Relaxed structures from a DFT study of the reaction MoO2Cl2 → MoO2Cl* + Cl* (dissociative adsorption) on bare Ir(111)

They can include metastable forms and reference structures, such as a clean host or a free molecule. Learned potentials proposed many of the starting structures, and made any amorphous part.

A slab (Ir64), relaxed in r2SCAN+rVV10 with the first 32 atoms held:
64
Lattice="10.8437 0 0 -5.4218 9.3909 0 0 0 27.5" pbc="T T F"
Ir 0 1.565 6
Ir 2.711 1.565 6
Ir 5.422 1.565 6
Ir 8.133 1.565 6
Ir -1.355 3.913 6
Ir 1.355 3.913 6
Ir 4.066 3.913 6
Ir 6.777 3.913 6
Ir -2.711 6.261 6
Ir 0 6.261 6
Ir 2.711 6.261 6
Ir 5.422 6.261 6
Ir -4.066 8.608 6
Ir -1.355 8.608 6
Ir 1.355 8.608 6
Ir 4.066 8.608 6
Ir 1.355 0.783 8.213
Ir 4.066 0.783 8.213
Ir 6.777 0.783 8.213
Ir 9.488 0.783 8.213
Ir 0 3.13 8.213
Ir 2.711 3.13 8.213
Ir 5.422 3.13 8.213
Ir 8.133 3.13 8.213
Ir -1.356 5.478 8.213
Ir 1.355 5.478 8.213
Ir 4.066 5.478 8.213
Ir 6.777 5.478 8.213
Ir -2.711 7.826 8.213
Ir 0 7.826 8.213
Ir 2.711 7.826 8.213
Ir 5.422 7.826 8.213
Ir 2.709 0.001 10.393
Ir 5.419 0.001 10.393
Ir 8.13 0.001 10.393
Ir 10.841 0.002 10.393
Ir 1.353 2.349 10.393
Ir 4.064 2.349 10.393
Ir 6.774 2.349 10.393
Ir 9.486 2.349 10.393
Ir -0.003 4.696 10.393
Ir 2.709 4.697 10.393
Ir 5.42 4.697 10.393
Ir 8.13 4.697 10.393
Ir -1.358 7.044 10.393
Ir 1.353 7.044 10.393
Ir 4.064 7.045 10.393
Ir 6.775 7.045 10.393
Ir 0.001 1.565 12.569
Ir 2.712 1.565 12.569
Ir 5.422 1.564 12.569
Ir 8.133 1.564 12.569
Ir -1.355 3.912 12.569
Ir 1.357 3.912 12.569
Ir 4.067 3.912 12.569
Ir 6.778 3.912 12.569
Ir -2.71 6.26 12.569
Ir 0.001 6.26 12.569
Ir 2.712 6.26 12.569
Ir 5.423 6.261 12.569
Ir -4.065 8.608 12.569
Ir -1.354 8.608 12.569
Ir 1.356 8.608 12.569
Ir 4.067 8.608 12.569

A slab (Cl2Ir64MoO2), relaxed in r2SCAN+rVV10 with the first 32 atoms held:
69
Lattice="10.8437 0 0 -5.4218 9.3909 0 0 0 27.5" pbc="T T F"
Ir 0 1.565 6
Ir 2.711 1.565 6
Ir 5.422 1.565 6
Ir 8.133 1.565 6
Ir -1.355 3.913 6
Ir 1.355 3.913 6
Ir 4.066 3.913 6
Ir 6.777 3.913 6
Ir -2.711 6.261 6
Ir 0 6.261 6
Ir 2.711 6.261 6
Ir 5.422 6.261 6
Ir -4.066 8.608 6
Ir -1.355 8.608 6
Ir 1.355 8.608 6
Ir 4.066 8.608 6
Ir 1.355 0.783 8.213
Ir 4.066 0.783 8.213
Ir 6.777 0.783 8.213
Ir 9.488 0.783 8.213
Ir 0 3.13 8.213
Ir 2.711 3.13 8.213
Ir 5.422 3.13 8.213
Ir 8.133 3.13 8.213
Ir -1.356 5.478 8.213
Ir 1.355 5.478 8.213
Ir 4.066 5.478 8.213
Ir 6.777 5.478 8.213
Ir -2.711 7.826 8.213
Ir 0 7.826 8.213
Ir 2.711 7.826 8.213
Ir 5.422 7.826 8.213
Ir -0.003 0.025 10.41
Ir 2.707 0.005 10.387
Ir 8.131 0.002 10.384
Ir 4.06 2.349 10.379
Ir 6.778 2.349 10.384
Ir -1.344 2.358 10.426
Ir 1.349 2.354 10.398
Ir -2.697 4.687 10.408
Ir 0.002 4.698 10.442
Ir 2.704 4.699 10.377
Ir 5.415 4.695 10.384
Ir -4.064 7.042 10.379
Ir -1.343 7.032 10.414
Ir 1.341 7.035 10.405
Ir 4.056 7.042 10.386
Ir -0.003 9.388 10.382
Ir 0.007 1.501 12.638
Ir 2.75 1.548 12.559
Ir 8.097 1.541 12.557
Ir 5.424 1.566 12.562
Ir -1.437 3.924 12.636
Ir 4.063 3.911 12.56
Ir 6.747 3.911 12.557
Ir -2.749 6.273 12.555
Ir 0.009 6.304 12.634
Ir 2.738 6.252 12.555
Ir 5.42 6.26 12.563
Ir -4.062 8.583 12.556
Ir -1.367 8.624 12.557
Ir 1.362 8.631 12.555
Ir 4.055 8.591 12.56
Ir 1.413 3.911 12.655
O 0.235 1.631 14.716
O -1.405 3.838 14.698
Mo 0.318 3.401 14.793
Cl 0.249 6.307 14.966
Cl 1.594 3.691 16.638

A slab (Cl2Ir64MoO2), relaxed in r2SCAN+rVV10 with the first 32 atoms held:
69
Lattice="10.8437 0 0 -5.4218 9.3909 0 0 0 27.5" pbc="T T F"
Ir 0 1.565 6
Ir 2.711 1.565 6
Ir 5.422 1.565 6
Ir 8.133 1.565 6
Ir -1.355 3.913 6
Ir 1.355 3.913 6
Ir 4.066 3.913 6
Ir 6.777 3.913 6
Ir -2.711 6.261 6
Ir 0 6.261 6
Ir 2.711 6.261 6
Ir 5.422 6.261 6
Ir -4.066 8.608 6
Ir -1.355 8.608 6
Ir 1.355 8.608 6
Ir 4.066 8.608 6
Ir 1.355 0.783 8.213
Ir 4.066 0.783 8.213
Ir 6.777 0.783 8.213
Ir 9.488 0.783 8.213
Ir 0 3.13 8.213
Ir 2.711 3.13 8.213
Ir 5.422 3.13 8.213
Ir 8.133 3.13 8.213
Ir -1.356 5.478 8.213
Ir 1.355 5.478 8.213
Ir 4.066 5.478 8.213
Ir 6.777 5.478 8.213
Ir -2.711 7.826 8.213
Ir 0 7.826 8.213
Ir 2.711 7.826 8.213
Ir 5.422 7.826 8.213
Ir 2.715 0 10.382
Ir 10.836 0.005 10.377
Ir 6.773 2.347 10.384
Ir -1.358 2.355 10.388
Ir 1.35 2.371 10.407
Ir 4.061 2.351 10.383
Ir -2.708 4.697 10.383
Ir 0.004 4.702 10.401
Ir 2.693 4.705 10.442
Ir 5.412 4.698 10.38
Ir -4.064 7.044 10.382
Ir -1.352 7.046 10.377
Ir 1.353 7.041 10.441
Ir 4.055 7.042 10.394
Ir 0.01 9.383 10.407
Ir 2.689 9.377 10.417
Ir 5.461 6.258 12.549
Ir -0.004 1.545 12.555
Ir 2.72 1.551 12.559
Ir 5.42 1.585 12.558
Ir 8.135 1.578 12.562
Ir -1.387 3.908 12.557
Ir 1.347 3.885 12.635
Ir 4.101 3.888 12.558
Ir 6.777 3.913 12.562
Ir -0.063 6.248 12.639
Ir -2.718 6.264 12.562
Ir -4.069 8.613 12.56
Ir -1.397 8.618 12.551
Ir 1.365 8.648 12.647
Ir 4.099 8.635 12.551
Ir 2.787 6.247 12.65
O 1.096 8.509 14.68
Mo 0.803 6.742 14.881
Cl 1.05 4.02 14.988
Cl 3.181 6.387 15.06
O -0.33 6.562 16.106

A slab (Cl2Ir64MoO2), relaxed in r2SCAN+rVV10 with the first 32 atoms held:
69
Lattice="10.8437 0 0 -5.4218 9.3909 0 0 0 27.5" pbc="T T F"
Ir 0 1.565 6
Ir 2.711 1.565 6
Ir 5.422 1.565 6
Ir 8.133 1.565 6
Ir -1.355 3.913 6
Ir 1.355 3.913 6
Ir 4.066 3.913 6
Ir 6.777 3.913 6
Ir -2.711 6.261 6
Ir 0 6.261 6
Ir 2.711 6.261 6
Ir 5.422 6.261 6
Ir -4.066 8.608 6
Ir -1.355 8.608 6
Ir 1.355 8.608 6
Ir 4.066 8.608 6
Ir 1.355 0.783 8.213
Ir 4.066 0.783 8.213
Ir 6.777 0.783 8.213
Ir 9.488 0.783 8.213
Ir 0 3.13 8.213
Ir 2.711 3.13 8.213
Ir 5.422 3.13 8.213
Ir 8.133 3.13 8.213
Ir -1.356 5.478 8.213
Ir 1.355 5.478 8.213
Ir 4.066 5.478 8.213
Ir 6.777 5.478 8.213
Ir -2.711 7.826 8.213
Ir 0 7.826 8.213
Ir 2.711 7.826 8.213
Ir 5.422 7.826 8.213
Ir -0.002 0.009 10.384
Ir 2.709 0 10.383
Ir 8.13 0.007 10.384
Ir -1.354 2.351 10.373
Ir 1.35 2.364 10.404
Ir 4.06 2.352 10.383
Ir 6.777 2.353 10.379
Ir -2.703 4.703 10.408
Ir -0.005 4.703 10.443
Ir 2.686 4.691 10.416
Ir 5.423 4.694 10.389
Ir -4.052 7.031 10.413
Ir -1.36 7.029 10.429
Ir 1.347 7.04 10.392
Ir 4.061 7.041 10.379
Ir -0.005 9.388 10.381
Ir 1.372 8.639 12.548
Ir -0.018 1.538 12.553
Ir 2.724 1.554 12.555
Ir 5.417 1.564 12.562
Ir 8.13 1.56 12.558
Ir -1.382 3.864 12.645
Ir 1.376 3.89 12.641
Ir 4.078 3.912 12.56
Ir 6.742 3.886 12.557
Ir -2.753 6.279 12.64
Ir 0.034 6.32 12.65
Ir 2.739 6.28 12.553
Ir 5.4 6.268 12.557
Ir -4.076 8.623 12.561
Ir 4.069 8.606 12.562
Ir -1.366 8.651 12.555
O -2.74 5.931 14.661
Mo -1.344 4.818 14.904
Cl 1.114 3.703 14.996
Cl 0.125 6.725 15.065
O -1.764 3.751 16.131

A slab (Cl2Ir64MoO2), relaxed in r2SCAN+rVV10 with the first 32 atoms held:
69
Lattice="10.8437 0 0 -5.4218 9.3909 0 0 0 27.5" pbc="T T F"
Ir 0 1.565 6
Ir 2.711 1.565 6
Ir 5.422 1.565 6
Ir 8.133 1.565 6
Ir -1.356 3.913 6
Ir 1.356 3.913 6
Ir 4.066 3.913 6
Ir 6.777 3.913 6
Ir -2.711 6.261 6
Ir 0 6.261 6
Ir 2.711 6.261 6
Ir 5.422 6.261 6
Ir -4.066 8.608 6
Ir -1.356 8.608 6
Ir 1.356 8.608 6
Ir 4.066 8.608 6
Ir 1.356 0.783 8.214
Ir 4.066 0.783 8.214
Ir 6.777 0.783 8.214
Ir 9.488 0.783 8.214
Ir 0 3.13 8.214
Ir 2.711 3.13 8.214
Ir 5.422 3.13 8.214
Ir 8.133 3.13 8.214
Ir -1.356 5.478 8.214
Ir 1.356 5.478 8.214
Ir 4.066 5.478 8.214
Ir 6.777 5.478 8.214
Ir -2.711 7.826 8.214
Ir 0 7.826 8.214
Ir 2.711 7.826 8.214
Ir 5.422 7.826 8.214
Ir 2.705 0.006 10.383
Ir 5.42 0.002 10.383
Ir 8.13 0.015 10.407
Ir 10.836 0.009 10.379
Ir -1.351 2.347 10.419
Ir 4.058 2.347 10.387
Ir 6.798 2.338 10.421
Ir 1.343 2.356 10.408
Ir -2.696 4.685 10.412
Ir -0.002 4.681 10.443
Ir 2.692 4.686 10.403
Ir 5.419 4.694 10.375
Ir -4.068 7.049 10.383
Ir -1.357 7.041 10.382
Ir 1.351 7.041 10.384
Ir 4.062 7.053 10.381
Ir 0.036 1.513 12.642
Ir 2.722 1.54 12.559
Ir 5.401 1.566 12.561
Ir 1.394 3.926 12.627
Ir 4.089 3.918 12.554
Ir 6.739 3.935 12.554
Ir -1.384 3.994 12.638
Ir -2.731 6.29 12.558
Ir 0 6.305 12.559
Ir 2.721 6.282 12.557
Ir 5.421 6.257 12.561
Ir -4.066 8.607 12.563
Ir -1.36 8.611 12.565
Ir 1.334 8.593 12.559
Ir 4.079 8.569 12.556
Ir 8.075 1.537 12.65
O 8.219 1.433 14.725
O -1.465 3.943 14.699
Mo -1.029 2.218 14.759
Cl 1.51 3.744 14.957
Cl -0.119 1.231 16.579

A slab (Cl2Ir64MoO2), relaxed in r2SCAN+rVV10 with the first 32 atoms held:
69
Lattice="10.8437 0 0 -5.4218 9.3909 0 0 0 27.5" pbc="T T F"
Ir 0 1.565 6
Ir 2.711 1.565 6
Ir 5.422 1.565 6
Ir 8.133 1.565 6
Ir -1.355 3.913 6
Ir 1.355 3.913 6
Ir 4.066 3.913 6
Ir 6.777 3.913 6
Ir -2.711 6.261 6
Ir 0 6.261 6
Ir 2.711 6.261 6
Ir 5.422 6.261 6
Ir -4.066 8.608 6
Ir -1.355 8.608 6
Ir 1.355 8.608 6
Ir 4.066 8.608 6
Ir 1.355 0.783 8.213
Ir 4.066 0.783 8.213
Ir 6.777 0.783 8.213
Ir 9.488 0.783 8.213
Ir 0 3.13 8.213
Ir 2.711 3.13 8.213
Ir 5.422 3.13 8.213
Ir 8.133 3.13 8.213
Ir -1.356 5.478 8.213
Ir 1.355 5.478 8.213
Ir 4.066 5.478 8.213
Ir 6.777 5.478 8.213
Ir -2.711 7.826 8.213
Ir 0 7.826 8.213
Ir 2.711 7.826 8.213
Ir 5.422 7.826 8.213
Ir -0.002 0.01 10.378
Ir 2.71 0.004 10.386
Ir 5.417 0 10.385
Ir 8.132 0 10.378
Ir 1.367 2.347 10.42
Ir 4.061 2.349 10.385
Ir 6.752 2.338 10.419
Ir -1.358 2.363 10.401
Ir -2.691 4.689 10.415
Ir 0.003 4.695 10.409
Ir 2.698 4.696 10.384
Ir 5.414 4.697 10.383
Ir -4.067 7.042 10.374
Ir 1.343 7.036 10.405
Ir 4.056 7.039 10.378
Ir -1.342 7.053 10.451
Ir -0.008 1.527 12.559
Ir 8.127 1.54 12.558
Ir 2.673 1.586 12.585
Ir 5.456 1.594 12.593
Ir -1.423 3.879 12.646
Ir 1.399 3.897 12.649
Ir 4.064 3.947 12.557
Ir 6.756 3.929 12.561
Ir -2.754 6.271 12.559
Ir 2.748 6.277 12.559
Ir 5.423 6.264 12.564
Ir -4.103 8.586 12.556
Ir -1.374 8.589 12.585
Ir 1.396 8.621 12.553
Ir 4.069 8.608 12.562
Ir 0.003 6.329 12.651
Cl 4.052 0.776 14.492
Mo 0.273 4.534 14.738
O -1.35 3.831 14.755
O 0.083 6.295 14.76
Cl 1.571 3.766 16.418

A slab (Cl2Ir64MoO2), relaxed in r2SCAN+rVV10 with the first 32 atoms held:
69
Lattice="10.8437 0 0 -5.4218 9.3909 0 0 0 27.5" pbc="T T F"
Ir 0 1.565 6
Ir 2.711 1.565 6
Ir 5.422 1.565 6
Ir 8.133 1.565 6
Ir -1.355 3.913 6
Ir 1.355 3.913 6
Ir 4.066 3.913 6
Ir 6.777 3.913 6
Ir -2.711 6.261 6
Ir 0 6.261 6
Ir 2.711 6.261 6
Ir 5.422 6.261 6
Ir -4.066 8.608 6
Ir -1.355 8.608 6
Ir 1.355 8.608 6
Ir 4.066 8.608 6
Ir 1.355 0.783 8.213
Ir 4.066 0.783 8.213
Ir 6.777 0.783 8.213
Ir 9.488 0.783 8.213
Ir 0 3.13 8.213
Ir 2.711 3.13 8.213
Ir 5.422 3.13 8.213
Ir 8.133 3.13 8.213
Ir -1.356 5.478 8.213
Ir 1.355 5.478 8.213
Ir 4.066 5.478 8.213
Ir 6.777 5.478 8.213
Ir -2.711 7.826 8.213
Ir 0 7.826 8.213
Ir 2.711 7.826 8.213
Ir 5.422 7.826 8.213
Ir -0.003 0.026 10.418
Ir 2.711 0.005 10.384
Ir 5.417 0.012 10.378
Ir 8.129 0.001 10.377
Ir -1.358 2.352 10.384
Ir 1.356 2.351 10.384
Ir 4.068 2.358 10.382
Ir 6.774 2.361 10.406
Ir 0.002 4.693 10.386
Ir 2.696 4.684 10.42
Ir 5.418 4.693 10.409
Ir -1.361 7.043 10.375
Ir 1.359 7.04 10.376
Ir 4.075 7.036 10.403
Ir 6.757 7.031 10.412
Ir 8.127 4.68 10.451
Ir 0.005 1.521 12.592
Ir 2.741 1.549 12.559
Ir 5.416 1.526 12.559
Ir 8.123 1.526 12.552
Ir -1.364 3.937 12.581
Ir 1.392 3.935 12.589
Ir 4.032 3.882 12.648
Ir -2.681 6.293 12.559
Ir 0 6.303 12.556
Ir 2.68 6.287 12.558
Ir 5.427 6.335 12.646
Ir -4.043 8.62 12.56
Ir -1.351 8.606 12.563
Ir 1.356 8.607 12.562
Ir 4.049 8.623 12.558
Ir 6.835 3.878 12.651
Cl 0.007 3.147 14.492
Mo 5.141 4.54 14.738
O 6.76 3.823 14.76
O 5.349 6.297 14.754
Cl 3.824 3.805 16.418

A slab (Cl2Ir64MoO2), relaxed in r2SCAN+rVV10 with the first 32 atoms held:
69
Lattice="10.8437 0 0 -5.4218 9.3909 0 0 0 27.5" pbc="T T F"
Ir 0 1.565 6
Ir 2.711 1.565 6
Ir 5.422 1.565 6
Ir 8.133 1.565 6
Ir -1.355 3.913 6
Ir 1.355 3.913 6
Ir 4.066 3.913 6
Ir 6.777 3.913 6
Ir -2.711 6.261 6
Ir 0 6.261 6
Ir 2.711 6.261 6
Ir 5.422 6.261 6
Ir -4.066 8.608 6
Ir -1.355 8.608 6
Ir 1.355 8.608 6
Ir 4.066 8.608 6
Ir 1.355 0.783 8.213
Ir 4.066 0.783 8.213
Ir 6.777 0.783 8.213
Ir 9.488 0.783 8.213
Ir 0 3.13 8.213
Ir 2.711 3.13 8.213
Ir 5.422 3.13 8.213
Ir 8.133 3.13 8.213
Ir -1.356 5.478 8.213
Ir 1.355 5.478 8.213
Ir 4.066 5.478 8.213
Ir 6.777 5.478 8.213
Ir -2.711 7.826 8.213
Ir 0 7.826 8.213
Ir 2.711 7.826 8.213
Ir 5.422 7.826 8.213
Ir 2.703 0.023 10.413
Ir 8.133 -0.001 10.385
Ir -1.346 2.345 10.405
Ir 4.051 2.345 10.401
Ir 6.776 2.35 10.377
Ir 1.354 2.352 10.411
Ir -2.705 4.695 10.378
Ir 0.003 4.688 10.384
Ir 2.702 4.714 10.419
Ir 5.411 4.693 10.376
Ir -4.067 7.048 10.374
Ir -1.353 7.04 10.384
Ir 1.355 7.042 10.385
Ir 4.063 7.043 10.387
Ir 0.017 9.381 10.417
Ir 10.825 0.012 10.451
Ir 2.773 1.524 12.646
Ir 5.443 1.571 12.558
Ir 8.102 1.595 12.552
Ir -1.386 3.936 12.559
Ir 4.105 3.927 12.558
Ir 6.777 3.913 12.562
Ir 1.347 3.958 12.65
Ir -0.03 6.243 12.558
Ir 2.713 6.219 12.588
Ir 5.459 6.239 12.557
Ir -2.714 6.258 12.564
Ir -4.053 8.564 12.559
Ir -1.358 8.586 12.56
Ir 1.311 8.627 12.589
Ir 4.091 8.601 12.585
Ir -0.059 1.533 12.651
Cl 2.727 7.812 14.493
Mo 1.356 2.669 14.738
O -0.072 1.62 14.757
O 2.779 1.617 14.756
Cl 1.366 4.178 16.418

A slab (Cl2Ir64MoO2), relaxed in r2SCAN+rVV10 with the first 32 atoms held:
69
Lattice="10.8437 0 0 -5.4218 9.3909 0 0 0 27.5" pbc="T T F"
Ir 0 1.565 6
Ir 2.711 1.565 6
Ir 5.422 1.565 6
Ir 8.133 1.565 6
Ir -1.356 3.913 6
Ir 1.356 3.913 6
Ir 4.066 3.913 6
Ir 6.777 3.913 6
Ir -2.711 6.261 6
Ir 0 6.261 6
Ir 2.711 6.261 6
Ir 5.422 6.261 6
Ir -4.066 8.608 6
Ir -1.356 8.608 6
Ir 1.356 8.608 6
Ir 4.066 8.608 6
Ir 1.356 0.783 8.214
Ir 4.066 0.783 8.214
Ir 6.777 0.783 8.214
Ir 9.488 0.783 8.214
Ir 0 3.13 8.214
Ir 2.711 3.13 8.214
Ir 5.422 3.13 8.214
Ir 8.133 3.13 8.214
Ir -1.356 5.478 8.214
Ir 1.356 5.478 8.214
Ir 4.066 5.478 8.214
Ir 6.777 5.478 8.214
Ir -2.711 7.826 8.214
Ir 0 7.826 8.214
Ir 2.711 7.826 8.214
Ir 5.422 7.826 8.214
Ir 0.002 0.005 10.38
Ir 2.713 0.01 10.379
Ir 5.419 0.012 10.407
Ir 8.13 0.003 10.38
Ir -1.353 2.347 10.385
Ir 4.063 2.345 10.413
Ir 6.754 2.341 10.418
Ir 1.363 2.374 10.421
Ir 0.003 4.693 10.38
Ir 2.717 4.692 10.408
Ir 5.405 4.682 10.416
Ir 8.127 4.693 10.376
Ir -1.339 7.042 10.412
Ir 1.353 7.044 10.381
Ir 4.042 7.034 10.416
Ir 6.773 7.047 10.383
Ir -0.005 1.55 12.567
Ir 5.49 1.534 12.649
Ir 8.158 1.561 12.562
Ir -1.386 3.899 12.557
Ir 1.317 3.882 12.582
Ir 6.811 3.934 12.558
Ir 4.096 3.975 12.642
Ir -2.719 6.26 12.563
Ir -0.043 6.283 12.584
Ir 2.747 6.311 12.586
Ir 5.449 6.285 12.561
Ir -4.068 8.609 12.562
Ir -1.373 8.58 12.557
Ir 1.381 8.624 12.551
Ir 4.08 8.623 12.564
Ir 2.664 1.519 12.652
Cl 1.321 5.504 14.482
Mo 3.779 2.187 14.738
O 4.018 3.944 14.738
O 5.388 1.453 14.762
Cl 2.461 1.5 16.434
